Relaxed surfaces of Cs2GaInF6 (Fm-3m)

Miller indices refer to the conventional cell with roughly a = 9.1 Å. A slab's termination, or an adsorbate's site, needn't be the most stable one. Unless it was free, the lattice is the bulk crystal's, which may come from another functional.

A (111) slab (12 Cs, 36 F, 6 Ga and 6 In atoms), relaxed in r2SCAN:
60
Lattice="6.4457 0 0 0 11.1642 0 0 0 32.1686" pbc="T T F"
In 0 3.708 8.442
Cs 3.223 1.65 9.588
F 3.223 6.906 9.593
Cs 0 7.69 9.552
F 1.78 4.554 9.736
F 4.666 4.554 9.736
F 0 1.811 9.796
F 1.347 10.517 9.785
F 5.099 10.517 9.785
Ga 3.223 5.47 10.743
Ga 0 0.094 10.837
F 1.866 6.29 11.823
F 4.579 6.29 11.823
F 3.223 3.966 11.89
Cs 3.223 9.241 11.898
F 1.334 0.877 11.952
F 5.112 0.877 11.952
F 0 9.681 11.961
Cs 0 3.766 12.27
In 3.223 1.828 13.478
In 0 7.491 13.469
Cs 3.223 5.585 14.725
Cs 0 0.01 14.763
F 1.348 2.96 14.983
F 5.098 2.96 14.983
F 0 5.307 15.006
F 1.865 8.515 14.982
F 4.581 8.515 14.982
F 3.223 10.848 14.986
Ga 0 3.721 16.084
Ga 3.223 9.304 16.084
F 0 2.136 17.162
F 1.348 4.483 17.186
F 5.098 4.483 17.186
F 3.223 7.759 17.182
F 1.865 10.092 17.186
F 4.581 10.092 17.186
Cs 3.223 1.858 17.444
Cs 0 7.433 17.406
In 3.223 5.614 18.691
In 0 11.116 18.7
Cs 0 3.677 19.899
F 1.334 6.566 20.217
F 5.112 6.566 20.217
F 0 8.926 20.208
F 1.866 1.153 20.346
F 4.579 1.153 20.346
F 3.223 3.477 20.278
Cs 3.223 9.366 20.271
Ga 0 7.349 21.332
Ga 3.223 1.972 21.425
F 1.78 2.889 22.433
F 4.666 2.889 22.433
F 0 5.632 22.373
F 1.347 8.09 22.384
F 5.099 8.09 22.384
F 3.223 0.537 22.575
Cs 3.223 5.793 22.58
Cs 0 10.917 22.617
In 0 3.735 23.727
